Relaxed crystal structures

Y2Zr2N3 (R-3m), relaxed in r2SCAN:
{"group": "R-3m", "cell": {"a": 3.336, "c": 33.58}, "sites": [["N", "3a", 0, 0, 0], ["Zr", "6c", 0, 0, 0.373], ["N", "6c", 0, 0, 0.7428], ["Y", "6c", 0, 0, 0.1189]]}

Y8ZrN11 (P4mm), relaxed in r2SCAN:
{"group": "P4mm", "cell": {"a": 3.406, "c": 25.687}, "sites": [["Y", "1a", 0, 0, 0], ["N", "1b", 0.5, 0.5, 0.006], ["Y", "1b", 0.5, 0.5, 0.0959], ["N", "1a", 0, 0, 0.0988], ["Y", "1a", 0, 0, 0.1921], ["N", "1b", 0.5, 0.5, 0.1961], ["Y", "1b", 0.5, 0.5, 0.2886], ["N", "1a", 0, 0, 0.2925], ["Y", "1a", 0, 0, 0.3851], ["N", "1b", 0.5, 0.5, 0.3891], ["Y", "1b", 0.5, 0.5, 0.4816], ["N", "1a", 0, 0, 0.4858], ["Y", "1a", 0, 0, 0.5777], ["N", "1b", 0.5, 0.5, 0.5817], ["Y", "1b", 0.5, 0.5, 0.6752], ["N", "1a", 0, 0, 0.6813], ["Zr", "1a", 0, 0, 0.7655], ["N", "1b", 0.5, 0.5, 0.7662], ["N", "1a", 0, 0, 0.8573], ["N", "1a", 0, 0, 0.9009]]}

Y8ZrN11 (P4/mmm), relaxed in r2SCAN:
{"group": "P4/mmm", "cell": {"a": 3.404, "c": 25.849}, "sites": [["Zr", "1a", 0, 0, 0], ["N", "1c", 0.5, 0.5, 0], ["Y", "2h", 0.5, 0.5, 0.0929], ["N", "2g", 0, 0, 0.0857], ["Y", "2g", 0, 0, 0.1902], ["N", "2h", 0.5, 0.5, 0.1845], ["Y", "2h", 0.5, 0.5, 0.2855], ["N", "2g", 0, 0, 0.2812], ["Y", "2g", 0, 0, 0.3809], ["N", "2h", 0.5, 0.5, 0.3743], ["N", "2g", 0, 0, 0.4784]]}

Y15Zr2N19 (P4/mmm), relaxed in r2SCAN:
{"group": "P4/mmm", "cell": {"a": 3.416, "c": 45.209}, "sites": [["Y", "1a", 0, 0, 0], ["N", "1c", 0.5, 0.5, 0], ["Y", "2h", 0.5, 0.5, 0.0542], ["N", "2g", 0, 0, 0.0547], ["Y", "2g", 0, 0, 0.1085], ["N", "2h", 0.5, 0.5, 0.1094], ["Y", "2h", 0.5, 0.5, 0.1627], ["N", "2g", 0, 0, 0.1642], ["Y", "2g", 0, 0, 0.2169], ["N", "2h", 0.5, 0.5, 0.2189], ["Y", "2h", 0.5, 0.5, 0.2719], ["N", "2g", 0, 0, 0.2753], ["Zr", "2g", 0, 0, 0.3247], ["N", "2h", 0.5, 0.5, 0.3245], ["Y", "2h", 0.5, 0.5, 0.3776], ["N", "2g", 0, 0, 0.3736], ["Y", "2g", 0, 0, 0.4331], ["N", "2h", 0.5, 0.5, 0.4285], ["N", "2g", 0, 0, 0.4876]]}

Y17Zr2N21 (P4/mmm), relaxed in r2SCAN:
{"group": "P4/mmm", "cell": {"a": 3.422, "c": 50.135}, "sites": [["Y", "1a", 0, 0, 0], ["N", "1c", 0.5, 0.5, 0], ["Y", "2h", 0.5, 0.5, 0.0489], ["N", "2g", 0, 0, 0.0492], ["Y", "2g", 0, 0, 0.0977], ["N", "2h", 0.5, 0.5, 0.0986], ["Y", "2h", 0.5, 0.5, 0.1463], ["N", "2g", 0, 0, 0.1478], ["Y", "2g", 0, 0, 0.1956], ["N", "2h", 0.5, 0.5, 0.1985], ["Zr", "2h", 0.5, 0.5, 0.2431], ["N", "2g", 0, 0, 0.2431], ["Y", "2g", 0, 0, 0.2906], ["N", "2h", 0.5, 0.5, 0.2873], ["Y", "2h", 0.5, 0.5, 0.3405], ["N", "2g", 0, 0, 0.338], ["Y", "2g", 0, 0, 0.3894], ["N", "2h", 0.5, 0.5, 0.3876], ["Y", "2h", 0.5, 0.5, 0.4383], ["N", "2g", 0, 0, 0.4353], ["N", "2h", 0.5, 0.5, 0.4889]]}

Y17Zr2N21 (P4mm), relaxed in r2SCAN:
{"group": "P4mm", "cell": {"a": 3.422, "c": 50.112}, "sites": [["Y", "1a", 0, 0, 0], ["N", "1b", 0.5, 0.5, 0.0001], ["Y", "1b", 0.5, 0.5, 0.049], ["N", "1a", 0, 0, 0.0493], ["Y", "1a", 0, 0, 0.0979], ["N", "1b", 0.5, 0.5, 0.0986], ["Y", "1b", 0.5, 0.5, 0.1468], ["N", "1a", 0, 0, 0.148], ["Y", "1a", 0, 0, 0.1956], ["N", "1b", 0.5, 0.5, 0.1972], ["Y", "1b", 0.5, 0.5, 0.245], ["N", "1a", 0, 0, 0.248], ["Zr", "1a", 0, 0, 0.2926], ["N", "1b", 0.5, 0.5, 0.2926], ["Y", "1b", 0.5, 0.5, 0.3403], ["N", "1a", 0, 0, 0.3367], ["Y", "1a", 0, 0, 0.39], ["N", "1b", 0.5, 0.5, 0.3878], ["Y", "1b", 0.5, 0.5, 0.439], ["N", "1a", 0, 0, 0.4355], ["N", "1b", 0.5, 0.5, 0.489], ["N", "1b", 0.5, 0.5, 0.5114], ["Y", "1b", 0.5, 0.5, 0.5608], ["N", "1a", 0, 0, 0.5646], ["Y", "1a", 0, 0, 0.6107], ["N", "1b", 0.5, 0.5, 0.614], ["Zr", "1b", 0.5, 0.5, 0.6582], ["N", "1a", 0, 0, 0.6585], ["Y", "1a", 0, 0, 0.7059], ["N", "1b", 0.5, 0.5, 0.7028], ["Y", "1b", 0.5, 0.5, 0.7554], ["N", "1a", 0, 0, 0.7536], ["Y", "1a", 0, 0, 0.8042], ["N", "1b", 0.5, 0.5, 0.8029], ["Y", "1b", 0.5, 0.5, 0.8531], ["N", "1a", 0, 0, 0.8523], ["Y", "1a", 0, 0, 0.9021], ["N", "1b", 0.5, 0.5, 0.9016], ["Y", "1b", 0.5, 0.5, 0.951], ["N", "1a", 0, 0, 0.9508]]}

Y17Zr2N21 (Pmmm), relaxed in r2SCAN:
{"group": "Pmmm", "cell": {"a": 3.417, "b": 6.847, "c": 50.046}, "sites": [["Y", "2o", 0.5, 0.25, 0], ["N", "1a", 0, 0, 0], ["N", "1e", 0, 0.5, 0], ["Y", "2q", 0, 0, 0.049], ["Y", "2r", 0, 0.5, 0.049], ["N", "4v", 0.5, 0.2501, 0.0493], ["Y", "4v", 0.5, 0.2497, 0.098], ["N", "2q", 0, 0, 0.0986], ["N", "2r", 0, 0.5, 0.0988], ["Y", "2q", 0, 0, 0.1471], ["Y", "2r", 0, 0.5, 0.1468], ["N", "4v", 0.5, 0.2512, 0.1479], ["Y", "4v", 0.5, 0.2503, 0.1962], ["N", "2q", 0, 0, 0.1971], ["N", "2r", 0, 0.5, 0.1993], ["Y", "2q", 0, 0, 0.2443], ["Zr", "2r", 0, 0.5, 0.2441], ["N", "4v", 0.5, 0.2649, 0.2446], ["Y", "4v", 0.5, 0.2498, 0.2925], ["N", "2q", 0, 0, 0.2941], ["N", "2r", 0, 0.5, 0.2909], ["Zr", "2q", 0, 0, 0.3411], ["Y", "2r", 0, 0.5, 0.3409], ["N", "4v", 0.5, 0.2351, 0.3402], ["Y", "4v", 0.5, 0.2497, 0.3893], ["N", "2q", 0, 0, 0.3853], ["N", "2r", 0, 0.5, 0.3879], ["Y", "2q", 0, 0, 0.4392], ["Y", "2r", 0, 0.5, 0.4385], ["N", "4v", 0.5, 0.2482, 0.4354], ["N", "2q", 0, 0, 0.4888], ["N", "2r", 0, 0.5, 0.4888]]}

Y17Zr2N21 (I4/mmm), relaxed in r2SCAN:
{"group": "I4/mmm", "cell": {"a": 3.44, "c": 94.904}, "sites": [["Y", "2a", 0, 0, 0], ["N", "4e", 0, 0, 0.0259], ["Y", "4e", 0, 0, 0.0517], ["N", "4e", 0, 0, 0.0777], ["Y", "4e", 0, 0, 0.1034], ["N", "4e", 0, 0, 0.1295], ["Y", "4e", 0, 0, 0.1551], ["N", "4e", 0, 0, 0.1811], ["Y", "4e", 0, 0, 0.2065], ["N", "4e", 0, 0, 0.2299], ["N", "4e", 0, 0, 0.2438], ["Zr", "4e", 0, 0, 0.2675], ["N", "4e", 0, 0, 0.2925], ["Y", "4e", 0, 0, 0.3191], ["N", "4e", 0, 0, 0.3446], ["Y", "4e", 0, 0, 0.3708], ["N", "4e", 0, 0, 0.3964], ["Y", "4e", 0, 0, 0.4225], ["N", "4e", 0, 0, 0.4482], ["Y", "4e", 0, 0, 0.4742], ["N", "2b", 0, 0, 0.5]]}

Y17Zr2N21 (C2/m), relaxed in r2SCAN:
{"group": "C2/m", "cell": {"a": 94.34, "b": 3.44, "c": 3.469, "beta": 90.34}, "sites": [["Y", "2a", 0, 0, 0], ["N", "2d", 0, 0.5, 0.5], ["N", "4i", 0.026, 0, 0.0044], ["Y", "4i", 0.0519, 0, 0.0086], ["N", "4i", 0.0779, 0, 0.013], ["Y", "4i", 0.1039, 0, 0.0172], ["N", "4i", 0.1299, 0, 0.0217], ["Y", "4i", 0.1558, 0, 0.0251], ["N", "4i", 0.1817, 0, 0.0327], ["Y", "4i", 0.2074, 0, 0.0268], ["N", "4i", 0.2314, 0, 1.0396], ["N", "4i", 0.2434, 0, 0.2807], ["Y", "4i", 0.526, 0, 0.5043], ["N", "4i", 0.552, 0, 0.5087], ["Y", "4i", 0.5779, 0, 0.5129], ["N", "4i", 0.6039, 0, 0.5173], ["Y", "4i", 0.6298, 0, 0.5213], ["N", "4i", 0.6559, 0, 0.5258], ["Y", "4i", 0.6817, 0, 0.527], ["N", "4i", 0.7082, 0, 0.5336], ["Zr", "4i", 0.7333, 0, 0.5164]]}
